Relaxed structures from a DFT study of Y in place of Hf paired with a vacancy of O at the 180° domain wall on (010) in polar orthorhombic (Pca21) Hf0.5Zr0.5O2

They can include metastable forms and reference structures, such as a clean host or a free molecule. Learned potentials proposed many of the starting structures, and made any amorphous part.

The defect with the wall at one place (Hf27O111YZr28, charge +1), relaxed in r2SCAN+rVV10:
167
Lattice="5.0629 5.2509 0 -5.0629 5.2509 0 0.001 0.0001 35.2089" pbc="T T T"
O -1.249 1.359 0.239
O -3.798 6.495 0.244
O 1.266 6.495 0.244
O -1.249 6.61 0.24
Hf 0.04 2.795 1.176
Zr -2.492 5.063 1.184
Zr 2.57 5.063 1.185
Hf 0.04 8.046 1.177
O -3.142 3.259 2.115
O 1.921 3.259 2.115
O -0.6 4.554 2.143
O -0.6 9.805 2.143
O -0.596 1.928 2.896
O -3.139 5.89 2.922
O 1.924 5.89 2.922
O -0.596 7.179 2.896
Hf 0.05 0.169 3.87
Hf 0.05 5.42 3.87
Zr -2.482 7.698 3.865
Zr 2.581 7.698 3.865
O -1.212 3.864 4.818
O -3.758 4.002 4.815
O 1.305 4.002 4.815
O -1.212 9.115 4.818
O 1.305 1.378 5.245
O -1.211 6.489 5.242
O 3.852 6.489 5.242
O 1.305 6.629 5.245
Hf 0.047 2.798 6.185
Zr -2.485 5.077 6.193
Zr 2.578 5.077 6.193
Hf 0.046 8.049 6.184
O -3.148 3.273 7.139
O 1.915 3.273 7.139
O -0.602 4.559 7.163
O -0.602 9.81 7.163
O -0.612 1.94 7.916
O -3.15 5.894 7.945
O 1.912 5.894 7.945
O -0.612 7.191 7.917
Hf 0.027 0.184 8.879
Hf 0.027 5.436 8.878
Zr -2.506 7.702 8.874
Zr 2.557 7.702 8.874
O 1.25 3.888 9.816
O -1.266 4.003 9.817
O 3.797 4.003 9.817
O 1.251 9.138 9.816
O 1.277 1.382 10.267
O -1.238 6.509 10.272
O 3.825 6.51 10.271
O 1.277 6.632 10.268
Hf -0.02 2.814 11.175
Zr -2.55 5.082 11.182
Zr 2.514 5.082 11.182
Hf -0.02 8.064 11.178
O -1.898 3.282 12.143
O 3.163 3.281 12.143
O 0.622 4.566 12.174
O 0.62 9.819 12.171
O 0.599 1.946 12.92
O -1.925 5.904 12.949
O 3.14 5.907 12.946
O 0.596 7.199 12.922
Hf -0.054 0.192 13.869
Hf -0.056 5.435 13.872
Zr -2.59 7.715 13.861
Zr 2.478 7.717 13.863
O 3.754 4.024 14.845
O 1.211 9.137 14.845
O 1.208 3.871 14.851
O -1.305 4.022 14.853
O 1.193 1.252 15.275
O -1.32 1.407 15.264
O 1.195 6.503 15.263
O -1.323 6.658 15.269
Hf -0.054 2.808 16.203
Zr -2.588 5.103 16.199
Zr 2.475 5.099 16.189
Hf -0.06 8.077 16.172
O -1.903 3.309 17.184
O 3.168 3.311 17.204
O 0.604 4.562 17.199
O 0.604 9.817 17.21
O 3.146 5.912 17.933
O 0.598 7.194 17.906
O 0.602 1.945 17.972
O -1.939 5.934 17.96
Zr 2.425 7.716 18.848
Hf -0.073 0.188 18.903
Hf -0.065 5.481 18.863
Zr -2.592 7.741 18.895
O 1.19 3.935 19.834
O -1.319 4.047 19.843
O 1.206 9.149 19.837
O 3.739 4.05 19.933
O -1.367 1.434 20.229
O 1.17 6.491 20.3
O -1.339 6.69 20.282
O 1.149 1.328 20.429
Hf -0.154 2.909 21.045
Zr -2.587 5.112 21.27
Zr 2.478 5.098 21.27
Hf -0.035 8.067 21.252
O -4.311 4.519 22.195
O -1.787 3.374 22.268
O 0.724 4.302 22.343
O -1.766 8.642 22.366
O 3.238 6.071 22.863
O 0.631 7.098 22.938
O -1.946 6.002 22.99
Y 4.967 5.254 24.011
Hf -0.045 5.369 23.982
Zr 2.48 7.694 23.981
Zr -2.421 7.755 24.112
O 1.19 3.802 24.92
O -1.325 4.029 24.947
O 3.715 3.948 25.107
O 1.234 8.968 25.058
O -3.803 6.536 25.215
O 1.214 6.384 25.305
O -1.348 1.415 25.373
O -1.248 6.606 25.384
Hf -0.05 2.76 26.333
Zr -2.587 5.063 26.363
Zr 2.46 5.083 26.42
Hf -0.016 7.986 26.42
O -1.854 3.299 27.329
O 0.651 4.504 27.337
O 0.653 9.778 27.338
O -1.848 8.525 27.373
O 0.69 1.863 27.989
O -1.83 5.906 28.045
O 0.729 7.098 28.035
O 3.229 5.914 28.07
Hf -0.016 0.144 29.066
Hf -0.02 5.385 29.07
Zr -2.554 7.682 29.062
Zr 2.533 7.698 29.068
O 1.224 3.83 29.999
O -1.287 4.003 30.011
O 3.777 4.005 30.011
O 1.229 9.081 29.996
O -1.269 1.373 30.415
O -3.827 6.461 30.406
O 1.243 6.465 30.414
O -1.272 6.615 30.407
Hf -0.023 2.781 31.397
Zr -2.56 5.061 31.405
Zr 2.507 5.061 31.4
Hf -0.025 8.029 31.388
O -1.892 3.253 32.324
O 0.628 4.543 32.348
O -1.895 8.5 32.322
O 0.628 9.792 32.347
O 0.651 1.911 33.093
O -1.874 5.882 33.122
O 3.19 5.882 33.121
O 0.647 7.166 33.095
Hf 0.001 0.163 34.086
Hf 0.002 5.416 34.085
Zr -2.528 7.687 34.082
Zr 2.533 7.686 34.082
O -1.222 3.866 34.999
O -3.768 3.987 35
O 1.295 3.987 35
O -1.221 9.118 34.999

The defect with the wall at one place (Hf27O111YZr28, charge +1), relaxed in r2SCAN+rVV10:
167
Lattice="5.0629 5.2509 0 -5.0629 5.2509 0 0.001 0.0001 35.2089" pbc="T T T"
O -1.216 1.383 0.217
O -3.764 6.511 0.221
O 1.299 6.51 0.222
O -1.215 6.633 0.217
Hf 0.081 2.815 1.124
Zr -2.452 5.083 1.132
Zr 2.612 5.083 1.132
Hf 0.081 8.065 1.127
O -3.101 3.282 2.093
O 1.96 3.283 2.093
O -0.56 4.567 2.123
O -0.558 9.82 2.12
O -0.537 1.948 2.869
O -3.078 5.908 2.895
O 1.987 5.905 2.898
O -0.534 7.201 2.871
Hf 0.117 0.193 3.818
Hf 0.119 5.436 3.821
Zr -2.416 7.719 3.813
Zr 2.652 7.716 3.81
O -1.145 3.872 4.8
O -3.691 4.025 4.794
O 1.367 4.024 4.802
O -1.149 9.138 4.795
O -1.13 1.253 5.225
O -1.132 6.504 5.212
O -3.681 6.659 5.213
O 1.386 6.659 5.219
Zr -2.412 5.101 6.139
Zr 2.65 5.103 6.149
Hf 0.123 8.078 6.122
Hf 0.116 2.809 6.153
O 1.966 3.31 7.134
O -0.541 4.564 7.148
O -3.104 3.312 7.153
O -0.541 9.818 7.16
O -0.539 1.946 7.922
O -3.083 5.913 7.883
O 2.002 5.935 7.91
O -0.535 7.195 7.855
Hf 0.128 5.482 8.813
Zr -2.362 7.717 8.798
Zr 2.655 7.742 8.845
Hf 0.136 0.189 8.853
O -1.127 3.937 9.783
O 1.382 4.048 9.793
O -1.143 9.149 9.786
O -3.676 4.051 9.882
O -1.107 6.492 10.25
O -3.633 6.686 10.179
O 1.402 6.691 10.231
O -1.086 1.329 10.379
Hf 0.217 2.909 10.995
Zr -2.414 5.099 11.22
Zr 2.649 5.112 11.219
Hf 0.098 8.068 11.203
O -0.689 9.772 12.143
O 1.85 3.373 12.218
O -3.234 3.392 12.316
O -0.661 4.304 12.292
O -3.174 6.071 12.813
O 2.008 6.002 12.94
O -0.568 7.1 12.888
Hf 0.107 5.37 13.931
Zr -2.418 7.695 13.931
Y -4.905 5.254 13.96
Zr 2.483 7.756 14.062
O -1.128 3.803 14.869
O 1.386 4.029 14.896
O -1.172 8.969 15.008
O -3.654 3.948 15.057
O -1.197 1.286 15.163
O -1.153 6.385 15.255
O 1.31 6.606 15.334
O -3.653 6.666 15.322
Hf 0.112 2.762 16.282
Zr 2.649 5.064 16.312
Zr -2.399 5.084 16.369
Hf 0.077 7.987 16.37
O -3.155 3.274 17.322
O 1.916 3.299 17.278
O -0.59 4.506 17.285
O -0.592 9.779 17.288
O -0.629 1.865 17.939
O -3.167 5.915 18.02
O 1.891 5.906 17.994
O -0.667 7.1 17.985
Hf 0.077 0.146 19.016
Hf 0.082 5.386 19.02
Zr -2.472 7.699 19.018
Zr 2.616 7.683 19.012
O -1.163 3.831 19.948
O -1.167 9.082 19.946
O -3.716 4.006 19.961
O 1.349 4.004 19.961
O -1.182 6.465 20.364
O 3.888 6.461 20.355
O -3.733 6.625 20.364
O 1.334 6.616 20.357
Hf 0.085 2.782 21.347
Zr -2.446 5.062 21.35
Hf 0.087 8.03 21.338
Zr 2.622 5.062 21.354
O -3.108 3.249 22.272
O 1.953 3.254 22.274
O -0.567 4.543 22.298
O -0.567 9.793 22.297
O -0.59 1.911 23.042
O -0.586 7.166 23.044
O -3.129 5.883 23.07
O 1.935 5.883 23.071
Hf 0.06 0.164 24.035
Hf 0.06 5.416 24.035
Zr -2.471 7.686 24.032
Zr 2.59 7.687 24.032
O 1.283 3.867 24.948
O -1.233 3.988 24.95
O 3.83 3.987 24.95
O 1.283 9.118 24.948
O 1.31 1.359 25.398
O -1.205 6.495 25.403
O 3.858 6.495 25.402
O 1.31 6.611 25.399
Hf 0.021 2.795 26.334
Zr -2.509 5.063 26.343
Zr 2.553 5.064 26.343
Hf 0.02 8.046 26.335
O -1.859 3.259 27.273
O 0.661 4.554 27.301
O -1.859 8.51 27.274
O 0.662 9.805 27.302
O 0.658 1.928 28.054
O -1.862 5.89 28.08
O 3.2 5.89 28.08
O 0.658 7.179 28.055
Hf 0.012 0.17 29.029
Hf 0.012 5.42 29.029
Zr -2.52 7.698 29.024
Zr 2.543 7.698 29.024
O 1.274 3.864 29.976
O -1.243 4.003 29.974
O 3.82 4.003 29.973
O 1.274 9.115 29.976
O -1.243 1.379 30.403
O -3.791 6.489 30.401
O 1.272 6.489 30.401
O -1.243 6.63 30.403
Hf 0.015 2.799 31.343
Hf 0.015 8.05 31.343
Zr -2.516 5.078 31.351
Zr 2.547 5.078 31.351
O -1.853 3.274 32.298
O 0.664 4.56 32.321
O -1.853 8.525 32.297
O 0.664 9.811 32.321
O 0.674 1.941 33.075
O -1.85 5.895 33.103
O 3.213 5.894 33.104
O 0.674 7.192 33.075
Hf 0.035 0.185 34.037
Hf 0.035 5.437 34.037
Zr -2.495 7.703 34.032
Zr 2.568 7.703 34.033
O -1.188 3.889 34.975
O -3.734 4.004 34.975
O 1.328 4.004 34.975
O -1.188 9.139 34.975

The defect with the wall at one place (Hf27O111YZr28, charge +1), relaxed in r2SCAN+rVV10:
167
Lattice="5.0629 5.2509 0 -5.0629 5.2509 0 0.001 0.0001 35.2089" pbc="T T T"
O -1.268 1.372 0.23
O -3.816 6.504 0.234
O 1.247 6.504 0.234
O -1.268 6.623 0.23
Hf 0.023 2.805 1.153
Zr -2.51 5.074 1.16
Zr 2.553 5.074 1.16
Hf 0.023 8.056 1.153
O 1.902 3.271 2.105
O -0.619 4.562 2.133
O 1.902 8.522 2.105
O -0.619 9.813 2.133
O -0.608 1.941 2.886
O -3.151 5.898 2.912
O 1.912 5.899 2.912
O -0.608 7.192 2.886
Hf 0.037 0.18 3.847
Hf 0.037 5.432 3.847
Zr -2.494 7.707 3.841
Zr 2.568 7.707 3.841
O -1.229 3.876 4.807
O -3.775 4.012 4.805
O 1.288 4.013 4.804
O -1.229 9.125 4.808
O 1.296 1.389 5.235
O -1.22 6.498 5.232
O 3.843 6.498 5.232
O 1.295 6.641 5.235
Hf 0.033 2.809 6.16
Zr -2.499 5.088 6.168
Zr 2.564 5.089 6.169
Hf 0.033 8.058 6.163
O -3.162 3.285 7.129
O 1.901 3.286 7.127
O -0.618 4.567 7.155
O -0.616 9.818 7.154
O -0.618 1.953 7.904
O -3.162 5.903 7.936
O 1.905 5.901 7.937
O -0.621 7.202 7.908
Zr -2.52 7.708 8.848
Hf 0.017 0.198 8.854
Hf 0.018 5.443 8.858
Zr 2.552 7.714 8.85
O 1.241 3.892 9.804
O -1.27 4.008 9.812
O 3.786 4.01 9.804
O 1.244 9.156 9.801
O 1.269 1.394 10.267
O -1.247 6.519 10.263
O 3.819 6.518 10.258
O 1.27 6.65 10.255
Hf -0.034 8.087 11.136
Hf -0.028 2.819 11.168
Zr -2.561 5.095 11.163
Zr 2.503 5.092 11.153
O -1.911 3.289 12.128
O 3.158 3.293 12.146
O 0.597 4.582 12.144
O 0.596 9.835 12.155
O -1.954 5.92 12.944
O 3.13 5.896 12.918
O 0.582 7.213 12.892
O 0.587 1.961 12.955
Hf -0.059 5.486 13.829
Zr 2.433 7.711 13.814
Hf -0.066 0.19 13.869
Zr -2.585 7.737 13.86
O 1.198 3.942 14.791
O -1.311 4.04 14.8
O 1.215 9.155 14.794
O 3.748 4.042 14.889
O -1.356 1.428 15.199
O -1.329 6.684 15.249
O 1.18 6.495 15.267
O 1.161 1.333 15.396
Hf -0.145 2.91 16.005
Zr -2.58 5.11 16.23
Zr 2.485 5.095 16.23
Hf -0.028 8.067 16.214
O -1.783 3.369 17.227
O -4.308 4.522 17.153
O 0.726 4.305 17.301
O -1.764 8.639 17.324
O 3.23 6.064 17.831
O 0.629 7.103 17.903
O -1.943 5.998 17.953
Hf -0.043 5.368 18.943
Zr 2.481 7.694 18.943
Y 4.968 5.253 18.971
Zr -2.419 7.753 19.072
O 1.191 3.801 19.879
O -1.323 4.029 19.908
O 1.235 8.968 20.019
O 3.716 3.947 20.068
O -3.803 6.535 20.173
O -1.347 1.415 20.334
O 1.215 6.384 20.267
O -1.247 6.606 20.345
Hf -0.05 2.76 21.293
Zr -2.588 5.064 21.324
Zr 2.461 5.082 21.38
Hf -0.016 7.985 21.382
O -1.853 3.299 22.291
O 0.653 4.503 22.299
O -1.844 8.526 22.336
O 0.656 9.777 22.301
O 0.69 1.861 22.948
O -1.831 5.906 23.003
O 3.228 5.915 23.029
O 0.727 7.097 22.995
Hf -0.021 0.143 24.026
Hf -0.025 5.383 24.031
Zr -2.559 7.684 24.022
Zr 2.528 7.7 24.028
O 1.218 3.825 24.965
O -1.294 4.009 24.979
O 3.771 4.01 24.98
O 1.223 9.076 24.963
O -1.273 1.38 25.371
O -3.831 6.454 25.363
O 1.239 6.458 25.371
O -1.277 6.623 25.364
Hf -0.026 2.777 26.362
Zr -2.563 5.065 26.369
Zr 2.505 5.065 26.365
Hf -0.028 8.025 26.353
O -1.869 3.269 27.309
O 0.652 4.525 27.335
O -1.872 8.516 27.307
O 0.652 9.774 27.334
O 0.665 1.891 28.036
O 0.661 7.145 28.038
O -1.858 5.902 28.063
O 3.206 5.903 28.062
Hf -0.021 0.153 29.049
Hf -0.02 5.406 29.049
Zr -2.552 7.695 29.045
Zr 2.508 7.694 29.044
O 1.23 3.845 29.993
O -1.288 4.003 29.99
O 3.775 4.003 29.99
O 1.229 9.096 29.994
O -1.282 1.373 30.407
O -3.829 6.475 30.406
O 1.234 6.476 30.407
O -1.281 6.624 30.408
Hf -0.031 2.789 31.368
Zr -2.561 5.068 31.378
Zr 2.502 5.068 31.378
Hf -0.03 8.04 31.369
O -1.9 3.262 32.311
O 0.617 4.553 32.336
O -1.9 8.513 32.312
O 0.617 9.804 32.336
O 0.631 1.927 33.086
O -1.893 5.889 33.114
O 3.17 5.889 33.114
O 0.631 7.178 33.086
Hf -0.015 0.175 34.062
Hf -0.015 5.426 34.062
Zr -2.546 7.696 34.058
Zr 2.517 7.696 34.058
O -1.241 3.879 34.989
O -3.787 3.996 34.99
O 1.276 3.996 34.99
O -1.241 9.13 34.988

The defect with the wall at one place (Hf27O111YZr28, charge +1), relaxed in r2SCAN+rVV10:
167
Lattice="5.0629 5.2509 0 -5.0629 5.2509 0 0.001 0.0001 35.2089" pbc="T T T"
O -1.271 1.375 0.229
O -3.819 6.508 0.234
O 1.244 6.508 0.234
O -1.271 6.626 0.229
Hf 0.019 2.809 1.153
Zr -2.513 5.079 1.161
Zr 2.55 5.079 1.161
Hf 0.019 8.06 1.153
O 1.895 3.277 2.107
O -0.625 4.565 2.135
O 1.895 8.528 2.107
O -0.625 9.816 2.135
O -0.616 1.945 2.885
O -3.158 5.904 2.91
O 1.906 5.904 2.911
O -0.615 7.196 2.884
Hf 0.032 0.185 3.847
Hf 0.032 5.436 3.846
Zr -2.499 7.714 3.841
Zr 2.563 7.714 3.841
O -1.235 3.877 4.813
O -3.78 4.023 4.811
O 1.282 4.023 4.812
O -1.234 9.128 4.814
O 1.289 1.403 5.231
O -1.226 6.498 5.229
O 3.837 6.498 5.23
O 1.289 6.654 5.231
Hf 0.023 2.811 6.165
Zr -2.509 5.098 6.172
Zr 2.554 5.099 6.174
Hf 0.022 8.062 6.166
O 1.864 3.309 7.152
O -0.656 4.556 7.178
O 1.864 8.56 7.153
O -0.654 9.808 7.179
O -0.647 1.945 7.892
O -3.191 5.93 7.916
O 1.875 5.928 7.917
O -0.651 7.192 7.89
Hf 0.022 0.197 8.858
Hf 0.019 5.444 8.859
Zr -2.512 7.723 8.852
Zr 2.555 7.731 8.854
O -1.249 3.889 9.843
O -3.792 4.041 9.834
O 1.27 4.03 9.834
O -1.245 9.14 9.838
O 1.284 6.664 10.248
O 1.287 1.409 10.265
O -1.23 6.512 10.255
O 3.834 6.51 10.261
Hf 0.02 2.821 11.191
Zr -2.513 5.11 11.195
Zr 2.549 5.098 11.171
Hf 0.021 8.078 11.167
O -3.174 3.306 12.138
O 1.896 3.3 12.158
O -0.634 4.586 12.176
O -0.639 9.834 12.201
O 1.861 5.931 12.926
O -0.637 7.238 12.925
O -0.614 1.971 12.953
O -3.17 5.92 13.003
Zr 2.501 7.689 13.845
Hf 0.014 0.179 13.892
Hf -0.001 5.495 13.854
Zr -2.523 7.731 13.886
O 1.218 3.946 14.785
O -1.294 4.024 14.793
O 1.244 9.133 14.793
O 3.775 3.998 14.879
O -1.256 6.524 15.283
O 3.79 6.509 15.256
O 1.26 6.619 15.3
O 1.255 1.456 15.399
Hf -0.13 2.908 15.999
Zr -2.562 5.09 16.238
Zr 2.511 5.067 16.234
Hf -0.012 8.062 16.214
O -4.367 4.579 17.102
O -1.82 3.309 17.201
O 0.675 4.327 17.276
O -1.809 8.589 17.289
O 3.147 5.995 17.9
O 0.583 7.142 17.949
O -1.96 5.953 17.983
Y 4.983 5.256 18.976
Hf -0.03 5.369 18.953
Zr 2.484 7.678 18.959
Zr -2.401 7.734 19.074
O 1.213 3.803 19.865
O -1.303 4.011 19.903
O 1.251 8.977 20.017
O 3.738 3.93 20.059
O -3.79 6.541 20.181
O -1.326 1.404 20.345
O 1.228 6.391 20.287
O -1.234 6.588 20.359
Hf -0.031 2.76 21.291
Zr -2.571 5.056 21.325
Zr 2.481 5.074 21.376
Hf -0.001 7.983 21.381
O -1.843 3.293 22.288
O 0.664 4.505 22.292
O -1.838 8.518 22.33
O 0.663 9.777 22.298
O 0.695 1.862 22.952
O -1.828 5.899 23.011
O 3.229 5.908 23.032
O 0.726 7.102 23.006
Hf -0.012 0.142 24.026
Hf -0.015 5.381 24.03
Zr -2.55 7.68 24.023
Zr 2.536 7.697 24.029
O 1.227 3.824 24.964
O -1.284 4.005 24.978
O 3.78 4.007 24.977
O 1.232 9.076 24.963
O -1.264 1.377 25.371
O -3.822 6.454 25.364
O 1.248 6.456 25.373
O -1.267 6.619 25.365
Hf -0.018 2.776 26.361
Zr -2.555 5.064 26.369
Zr 2.513 5.063 26.365
Hf -0.02 8.024 26.352
O -1.863 3.268 27.308
O 0.659 4.524 27.335
O -1.865 8.515 27.306
O 0.658 9.774 27.333
O 0.67 1.89 28.036
O 0.666 7.145 28.038
O -1.853 5.902 28.063
O 3.211 5.904 28.061
Hf -0.016 0.154 29.049
Hf -0.016 5.406 29.049
Zr -2.548 7.695 29.045
Zr 2.512 7.695 29.044
O 1.233 3.846 29.993
O -1.285 4.004 29.989
O 3.778 4.004 29.99
O 1.232 9.097 29.993
O -1.278 1.374 30.406
O -3.826 6.477 30.406
O 1.237 6.477 30.406
O -1.278 6.625 30.408
Hf -0.029 2.791 31.368
Zr -2.559 5.07 31.377
Zr 2.504 5.07 31.378
Hf -0.028 8.042 31.369
O -1.899 3.264 32.311
O 0.618 4.555 32.336
O -1.899 8.515 32.311
O 0.618 9.806 32.336
O 0.631 1.929 33.085
O -1.894 5.892 33.114
O 3.169 5.892 33.114
O 0.631 7.18 33.085
Hf -0.016 0.178 34.062
Hf -0.016 5.429 34.062
Zr -2.547 7.699 34.058
Zr 2.516 7.699 34.058
O -1.243 3.882 34.989
O -3.789 3.999 34.99
O 1.274 3.999 34.99
O -1.243 9.133 34.989

The defect with the wall at one place (Hf27O111YZr28, charge +1), relaxed in r2SCAN+rVV10:
167
Lattice="5.0629 5.2509 0 -5.0629 5.2509 0 0.001 0.0001 35.2089" pbc="T T T"
O -1.212 1.371 0.226
O -3.76 6.503 0.23
O 1.303 6.503 0.23
O -1.212 6.622 0.226
Hf 0.081 2.805 1.148
Hf 0.082 8.056 1.148
Zr -2.451 5.073 1.155
Zr 2.611 5.074 1.155
O -3.102 3.271 2.102
O 1.961 3.271 2.102
O -0.56 4.561 2.13
O -0.56 9.811 2.13
O -0.545 1.938 2.88
O -3.087 5.899 2.905
O 1.976 5.899 2.905
O -0.545 7.189 2.88
Hf 0.107 0.178 3.841
Hf 0.107 5.429 3.841
Zr -2.424 7.708 3.835
Zr 2.638 7.708 3.835
O -1.157 3.869 4.809
O -3.702 4.016 4.806
O 1.36 4.016 4.806
O -1.157 9.12 4.809
O -1.148 1.24 5.223
O -1.148 6.49 5.223
O -3.696 6.647 5.225
O 1.368 6.646 5.226
Hf 0.104 2.804 6.158
Zr -2.428 5.091 6.166
Zr 2.636 5.09 6.166
Hf 0.104 8.054 6.161
O -3.115 3.3 7.147
O 1.946 3.301 7.148
O -0.573 4.547 7.176
O -0.57 9.8 7.173
O -0.561 1.93 7.881
O -3.101 5.922 7.908
O 1.964 5.919 7.911
O -0.558 7.182 7.883
Zr -2.416 7.721 8.845
Zr 2.652 7.719 8.843
Hf 0.116 0.188 8.851
Hf 0.117 5.432 8.854
O -1.145 3.866 9.839
O -3.692 4.03 9.833
O 1.368 4.029 9.841
O -1.148 9.131 9.833
O -1.13 6.5 10.243
O -3.679 6.661 10.244
O 1.387 6.662 10.248
O -1.128 1.248 10.255
Hf 0.117 2.808 11.188
Zr -2.412 5.1 11.176
Zr 2.65 5.103 11.184
Hf 0.123 8.076 11.158
O -3.105 3.311 12.185
O 1.967 3.307 12.168
O -0.542 4.564 12.183
O -0.542 9.817 12.193
O -3.089 5.911 12.921
O 1.993 5.935 12.943
O -0.544 7.196 12.893
O -0.542 1.946 12.955
Hf 0.118 5.484 13.849
Zr -2.375 7.712 13.836
Hf 0.123 0.186 13.889
Zr 2.645 7.737 13.881
O -1.14 3.943 14.814
O 1.37 4.042 14.814
O -1.157 9.148 14.815
O -3.689 4.038 14.905
O -3.646 6.666 15.227
O -1.116 6.495 15.298
O 1.389 6.682 15.271
O -1.105 1.338 15.399
Hf 0.21 2.911 16.021
Zr -2.424 5.089 16.246
Hf 0.087 8.071 16.234
Zr 2.643 5.109 16.253
O -0.649 9.821 17.14
O 1.895 3.336 17.204
O -3.208 3.368 17.317
O -0.633 4.31 17.312
O -3.129 6.033 17.893
O 1.976 5.957 17.988
O -0.558 7.148 17.963
Y -4.927 5.254 19
Hf 0.031 5.39 18.983
Zr -2.471 7.7 18.976
Zr 2.429 7.721 19.079
O 1.224 3.85 19.864
O -1.298 4.003 19.893
O 3.756 3.915 20
O 1.262 9.008 20.085
O -1.219 1.363 20.154
O -1.213 6.474 20.336
O 1.258 6.538 20.378
O -3.705 6.626 20.385
Hf 0.011 2.771 21.302
Zr 2.528 5.05 21.312
Zr -2.516 5.068 21.365
Hf -0.058 7.987 21.398
O -1.836 3.258 22.263
O 0.677 4.532 22.266
O -1.883 8.509 22.307
O 0.648 9.784 22.307
O 0.669 1.905 23.015
O -1.822 5.899 23.046
O 3.238 5.914 22.978
O 0.678 7.14 23.048
Hf 0 0.155 24.023
Hf 0.014 5.386 24.034
Zr -2.539 7.686 24.048
Zr 2.542 7.695 24.018
O 1.249 3.836 24.97
O -1.264 3.999 24.965
O 3.796 4.006 24.964
O 1.257 9.086 24.965
O -1.255 1.374 25.361
O -3.8 6.461 25.379
O 1.274 6.457 25.375
O -1.244 6.615 25.382
Hf -0.001 2.775 26.359
Zr -2.527 5.062 26.365
Zr 2.538 5.065 26.368
Hf 0.009 8.027 26.35
O -1.84 3.266 27.303
O 0.68 4.524 27.331
O -1.839 8.516 27.301
O 0.681 9.776 27.331
O 0.694 1.897 28.039
O 0.695 7.146 28.035
O -1.83 5.898 28.068
O 3.241 5.903 28.063
Hf 0.02 0.155 29.049
Hf 0.017 5.407 29.047
Zr -2.514 7.694 29.042
Zr 2.547 7.694 29.045
O 1.271 3.847 29.99
O -1.246 4.001 29.987
O 3.817 4.002 29.986
O 1.271 9.097 29.991
O -1.24 1.373 30.407
O -3.786 6.476 30.405
O 1.276 6.476 30.403
O -1.239 6.625 30.407
Hf 0.014 2.789 31.366
Zr -2.516 5.069 31.376
Zr 2.546 5.069 31.375
Hf 0.014 8.04 31.367
O -1.853 3.263 32.308
O 0.664 4.552 32.332
O -1.853 8.514 32.308
O 0.664 9.804 32.333
O 0.681 1.928 33.083
O -1.843 5.889 33.111
O 3.22 5.888 33.111
O 0.681 7.179 33.082
Hf 0.038 0.175 34.059
Hf 0.038 5.426 34.059
Zr -2.492 7.695 34.056
Zr 2.571 7.695 34.055
O -1.184 3.878 34.984
O -3.731 3.996 34.985
O 1.332 3.996 34.985
O -1.185 9.129 34.984
